Relaxed point defects in Pr3ErO6 (R-3)

Each is one defect in a periodic cell, named by the atoms that it adds and removes. Nearby atoms may have rearranged, and its site needn't be the most stable one. Unless it was free, the lattice is the bulk crystal's, which may come from another functional.

One interstitial H atom (Er6HO36Pr18, atomic moments summing to 0.4 μB), loosely relaxed in r2SCAN:
61
Lattice="5.0153 -8.6868 0 -5.0153 -8.6868 0 0 0 -11.6371" pbc="T T T"
O -1.21 -13.156 -10.827
O 1.986 -11.817 -10.773
O -0.785 -9.745 -10.79
O 3.277 -8.441 -10.393
O -3.947 -7.317 -10.252
Pr 1.507 -3.785 -10.183
O 0.64 -1.567 -10.203
Pr 0.947 -8.116 -10.147
Pr -2.461 -5.432 -10.148
Er -0.002 -11.575 -9.701
Pr -0.968 -15.05 -9.373
Pr 3.484 -10.581 -9.166
Pr -2.545 -9.007 -9.205
O 1.691 -5.985 -9.232
O -1.06 -7.145 -9.146
O -0.652 -4.148 -9.14
O 0.727 -13.445 -8.618
O -1.982 -11.326 -8.608
O 1.174 -10.044 -8.584
Er 0.022 -5.784 -7.753
H 3.499 -7.55 -7.285
O -0.785 -15.544 -6.951
O -3.062 -8.956 -6.905
O 3.86 -10.373 -6.837
O -1.727 -5.555 -6.369
Pr 0.957 -13.874 -6.318
Pr -2.455 -11.26 -6.314
Pr 1.577 -9.556 -6.324
O 0.611 -7.345 -6.254
O 1.07 -4.437 -6.31
Er 0.032 -0.094 -5.736
O -1.06 -12.969 -5.291
O 1.707 -11.849 -5.318
O -0.647 -9.981 -5.314
Pr -1.538 -7.772 -5.331
Pr -0.949 -3.522 -5.314
Pr 2.424 -6.106 -5.247
O 3.069 -8.41 -4.682
O -3.839 -7.093 -4.732
O 0.8 -1.857 -4.701
Er 0.015 -11.567 -3.894
O -1.204 -7.36 -3.036
O 1.956 -6.032 -2.995
O -0.779 -3.972 -3.01
O 0.661 -13.166 -2.462
O -1.698 -11.343 -2.474
O 1.064 -10.214 -2.46
Pr 2.537 -8.347 -2.373
Pr -3.481 -6.694 -2.428
Pr 0.953 -2.336 -2.421
Er -0.019 -5.793 -1.897
Pr -1.524 -13.536 -1.477
O 3.974 -10.052 -1.458
Pr -0.943 -9.264 -1.452
O -3.294 -8.932 -1.461
O -0.631 -15.753 -1.425
Pr 2.478 -11.908 -1.44
O 0.753 -7.625 -0.818
O -1.982 -5.531 -0.812
O 1.203 -4.197 -0.832
Er -4.987 -8.703 -0.038

One interstitial H atom (Er16HO96Pr48, charge +1), relaxed in r2SCAN:
161
Lattice="10.0307 5.7912 7.7581 -10.0307 5.7912 7.7581 0 -11.5824 7.7581" pbc="T T T"
H -1.6 1.113 4.323
O -0.879 1.711 4.586
O -1.192 -1.545 4.747
O 1.962 -0.253 4.745
O 1.069 -4.432 5.312
Pr 2.565 -2.576 5.341
O -4.317 1.297 5.3
O 3.308 3.14 5.29
Pr 0.979 3.506 5.315
Pr -3.496 -0.946 5.369
Er 0.058 -0.092 5.932
Pr -0.946 -3.509 6.313
O 4.373 -1.294 6.347
Pr 3.506 0.926 6.299
O -1.045 4.382 6.315
O -3.298 -3.145 6.357
Pr -2.603 2.606 6.421
O -1.955 0.287 6.93
O 1.167 1.617 6.879
O 0.784 -1.855 6.951
Er 0.005 5.771 7.76
O -1.19 -7.325 8.533
O 1.99 -6.041 8.61
O -0.759 -3.96 8.603
O -6.198 1.322 8.6
O 3.811 1.325 8.587
O -3.052 2.664 8.649
O 7.002 2.66 8.609
O -5.786 4.725 8.612
O 4.255 4.732 8.602
O 1.102 -10.221 9.125
Pr 2.593 -8.347 9.205
Pr -3.496 -6.692 9.192
O -4.369 -4.495 9.185
O 3.315 -2.66 9.188
O -3.946 -1.537 9.175
O 6.086 -1.535 9.178
Pr -2.472 0.331 9.248
Pr 7.563 0.34 9.226
Pr -8.487 1.975 9.211
Pr 1.535 1.983 9.214
O -9.373 4.188 9.193
O 0.652 4.19 9.187
O -1.701 6.015 9.165
O 8.342 6.03 9.181
Pr -4.063 6.367 9.221
Pr 5.969 6.368 9.221
Pr 0.958 -2.324 9.255
Er 0.017 -5.767 9.693
Er -5.021 2.901 9.738
Er 5.023 2.899 9.701
Pr -0.911 -9.187 9.928
O -3.266 -8.92 10.208
O 4.392 -7.089 10.224
Pr 3.51 -4.872 10.188
Pr -2.54 -3.234 10.182
O -1.06 -1.362 10.226
Pr -5.955 -0.585 10.187
Pr 4.075 -0.58 10.175
O -8.31 -0.235 10.214
O 1.712 -0.237 10.208
O -0.639 1.605 10.221
O 9.397 1.607 10.223
Pr -1.518 3.825 10.219
Pr 8.511 3.814 10.195
Pr -7.552 5.453 10.194
Pr 2.487 5.452 10.189
O -6.067 7.321 10.237
O 3.974 7.326 10.229
O 0.75 -7.655 10.777
O -1.963 -5.552 10.787
O 1.211 -4.215 10.807
O -4.239 1.058 10.813
O 5.784 1.067 10.795
O -6.985 3.146 10.815
O 3.045 3.141 10.797
O -3.807 4.487 10.823
O 6.229 4.482 10.823
Er -4.986 -8.683 11.637
Er -10.011 0.007 11.63
Er 0.011 0.004 11.642
Er -4.99 8.686 11.642
O -6.214 -4.484 12.487
O 3.818 -4.488 12.485
O -3.034 -3.156 12.474
O 6.989 -3.15 12.465
O -5.78 -1.068 12.481
O 4.246 -1.066 12.47
O -1.188 4.206 12.498
O 1.984 5.545 12.482
O -0.759 7.61 12.47
O -9.375 -1.602 13.047
O 0.658 -1.612 13.044
O 8.321 0.252 13.035
O -3.947 -7.329 13.089
O 6.089 -7.327 13.069
Pr -2.467 -5.452 13.085
Pr 7.566 -5.453 13.096
Pr -8.496 -3.818 13.104
Pr 1.54 -3.82 13.103
O -1.698 0.233 13.06
Pr -4.061 0.573 13.11
Pr 5.95 0.586 13.09
O 1.07 1.355 13.061
Pr 2.542 3.232 13.097
Pr -3.47 4.87 13.118
O -4.364 7.089 13.075
O 3.331 8.92 13.052
Pr 0.961 9.252 13.074
Er -5.004 -2.901 13.577
Er 5.018 -2.898 13.572
Er 0.013 5.788 13.59
Pr 8.49 -1.961 13.995
Pr -5.961 -6.374 14.069
Pr 4.094 -6.376 14.061
O 1.706 -6.077 14.064
O -8.321 -6.047 14.077
O -0.637 -4.213 14.091
O 9.379 -4.179 14.146
Pr -1.521 -1.982 14.057
Pr -7.547 -0.348 14.063
Pr 2.481 -0.343 14.062
O -6.072 1.53 14.104
O 3.955 1.535 14.098
Pr -0.936 2.306 14.07
O -3.298 2.651 14.106
O 4.37 4.495 14.11
Pr 3.493 6.716 14.06
Pr -2.523 8.343 14.069
O -1.047 10.214 14.08
O -4.235 -4.735 14.68
O 5.795 -4.726 14.683
O -6.972 -2.65 14.681
O 3.05 -2.655 14.677
O -3.801 -1.324 14.68
O 6.217 -1.308 14.662
O 0.782 3.953 14.686
O -1.957 6.044 14.693
O 1.219 7.375 14.678
Er -5.006 2.894 15.523
Er 5.007 2.887 15.528
Er 0.022 11.537 15.5
O -1.187 -1.594 16.352
O 1.987 -0.253 16.359
O -0.758 1.824 16.36
O 1.08 -4.445 16.91
O -4.357 1.287 16.931
Pr 2.558 -2.56 16.974
Pr -3.463 -0.926 16.974
O 3.312 3.131 16.951
Pr 0.951 3.473 16.983
Er 0.012 -0.009 17.458
Pr -0.93 -3.489 17.929
Pr -2.53 2.549 17.928
O -3.291 -3.145 17.98
O 4.392 -1.298 17.978
Pr 3.483 0.917 17.952
O -1.056 4.43 17.986
O 0.788 -1.851 18.543
O -1.957 0.242 18.561
O 1.204 1.573 18.57

One interstitial H atom (Er16HO96Pr48, charge -1), relaxed in r2SCAN:
161
Lattice="10.0307 5.7912 7.7581 -10.0307 5.7912 7.7581 0 -11.5824 7.7581" pbc="T T T"
H 0 -0.001 3.327
O -1.277 -1.692 4.798
O 2.102 -0.258 4.796
O -0.826 1.948 4.797
O 1.078 -4.435 5.297
O -4.38 1.284 5.3
O 3.303 3.15 5.302
Pr 2.562 -2.551 5.359
Pr -3.491 -0.944 5.36
Pr 0.929 3.493 5.36
Er 0 -0.002 5.623
Pr -0.943 -3.499 6.307
Pr 3.501 0.932 6.308
Pr -2.558 2.564 6.308
O -3.323 -3.172 6.365
O 4.408 -1.293 6.365
O -1.085 4.462 6.365
O 0.77 -1.837 6.888
O -1.975 0.249 6.889
O 1.204 1.583 6.889
O -1.192 -7.404 8.597
O 1.97 -6.041 8.591
O -0.767 -3.976 8.613
O -6.216 1.313 8.591
O 3.826 1.321 8.613
O -3.059 2.652 8.613
O 7.006 2.668 8.598
O -5.814 4.733 8.598
O 4.246 4.724 8.592
O 1.081 -10.185 9.008
O -9.359 4.153 9.006
O 8.277 6.025 9.007
Pr 2.54 -8.352 9.193
Pr -3.456 -6.747 9.23
O -4.363 -4.517 9.183
O 3.307 -2.652 9.167
Pr 0.942 -2.311 9.182
O -3.95 -1.54 9.167
O 6.092 -1.522 9.184
Pr -2.473 0.339 9.182
Pr 7.57 0.379 9.23
Pr -8.503 1.975 9.193
Pr 1.529 1.97 9.182
O 0.642 4.188 9.166
O -1.73 6.035 9.183
Pr -4.115 6.366 9.23
Pr 5.962 6.374 9.194
Er -0.002 -5.827 9.704
Er -5.045 2.914 9.704
Er 5.046 2.91 9.704
Pr -0.897 -9.405 10.223
O -3.28 -8.96 10.235
O 4.375 -7.077 10.211
Pr 3.481 -4.866 10.172
Pr -2.533 -3.245 10.17
O -1.062 -1.36 10.199
Pr -5.954 -0.583 10.172
Pr 4.075 -0.573 10.17
O -8.316 -0.251 10.208
O 1.708 -0.241 10.2
O -0.647 1.599 10.199
O 9.398 1.638 10.235
Pr -1.543 3.815 10.17
Pr 8.591 3.924 10.224
Pr 2.472 5.446 10.172
Pr -7.695 5.475 10.222
O -6.119 7.319 10.236
O 3.94 7.326 10.21
O 0.782 -7.668 10.798
O -1.965 -5.55 10.806
O 1.2 -4.219 10.793
O -4.254 1.069 10.794
O 5.787 1.071 10.806
O 3.052 3.147 10.794
O -7.031 3.155 10.798
O -3.823 4.476 10.806
O 6.247 4.508 10.799
Er 4.999 -8.683 11.634
Er -10.019 0.011 11.632
Er -0.001 -0.001 11.617
Er 5.019 8.669 11.633
O -6.198 -4.474 12.461
O 3.806 -4.476 12.466
O -3.035 -3.14 12.47
O 6.971 -3.132 12.46
O -5.779 -1.06 12.466
O 4.236 -1.06 12.471
O -1.201 4.197 12.471
O 1.972 5.533 12.465
O -0.774 7.602 12.461
O -3.968 -7.317 13.042
O 0.642 -1.6 13.043
O -1.707 0.241 13.043
O 8.319 0.221 13.04
O 1.062 1.354 13.044
O -4.352 7.093 13.042
O 6.065 -7.328 13.055
Pr -2.485 -5.451 13.099
Pr 7.537 -5.449 13.073
Pr -8.488 -3.806 13.074
Pr 1.524 -3.817 13.083
O -9.378 -1.59 13.054
Pr -4.067 0.587 13.084
Pr 5.962 0.572 13.099
Pr 2.542 3.227 13.084
Pr -3.477 4.876 13.099
O 3.312 8.915 13.054
Pr 0.949 9.251 13.073
Er -5.009 -2.894 13.568
Er 5.01 -2.892 13.568
Er -0.002 5.783 13.568
O -8.321 -6.034 14.004
O 9.383 -4.191 14.002
O -1.063 10.221 14.001
Pr -5.973 -6.378 14.062
Pr 4.063 -6.369 14.054
O 1.704 -6.013 14.113
O -0.65 -4.178 14.1
Pr -1.532 -1.969 14.054
Pr 8.508 -1.985 14.061
Pr -7.547 -0.336 14.054
Pr 2.469 -0.343 14.053
O -6.06 1.53 14.112
O 3.942 1.525 14.1
Pr -0.939 2.308 14.053
O -3.293 2.651 14.1
O 4.354 4.481 14.113
Pr 3.482 6.702 14.054
Pr -2.536 8.36 14.062
O -4.253 -4.724 14.684
O 5.764 -4.717 14.659
O 3.034 -2.65 14.67
O -6.967 -2.636 14.659
O -3.812 -1.305 14.67
O 6.217 -1.321 14.684
O 0.776 3.951 14.67
O -1.964 6.043 14.685
O 1.202 7.35 14.658
Er -0.015 -5.777 15.524
Er -4.995 2.9 15.524
Er 5.009 2.874 15.524
O -1.203 -1.581 16.348
O 1.969 -0.253 16.347
O -0.766 1.83 16.348
O 1.05 -4.431 16.948
O -4.361 1.304 16.947
O 3.31 3.123 16.947
Pr 2.534 -2.564 16.968
Pr -3.487 -0.915 16.968
Pr 0.951 3.475 16.968
Er 0 -0.002 17.454
Pr -0.965 -3.479 17.935
Pr 3.493 0.902 17.934
Pr -2.53 2.572 17.934
O -3.325 -3.133 17.966
O 4.375 -1.315 17.965
O -1.05 4.445 17.965
O 0.769 -1.838 18.541
O -1.976 0.25 18.541
O 1.205 1.583 18.542
Er -0.001 -0.002 23.186
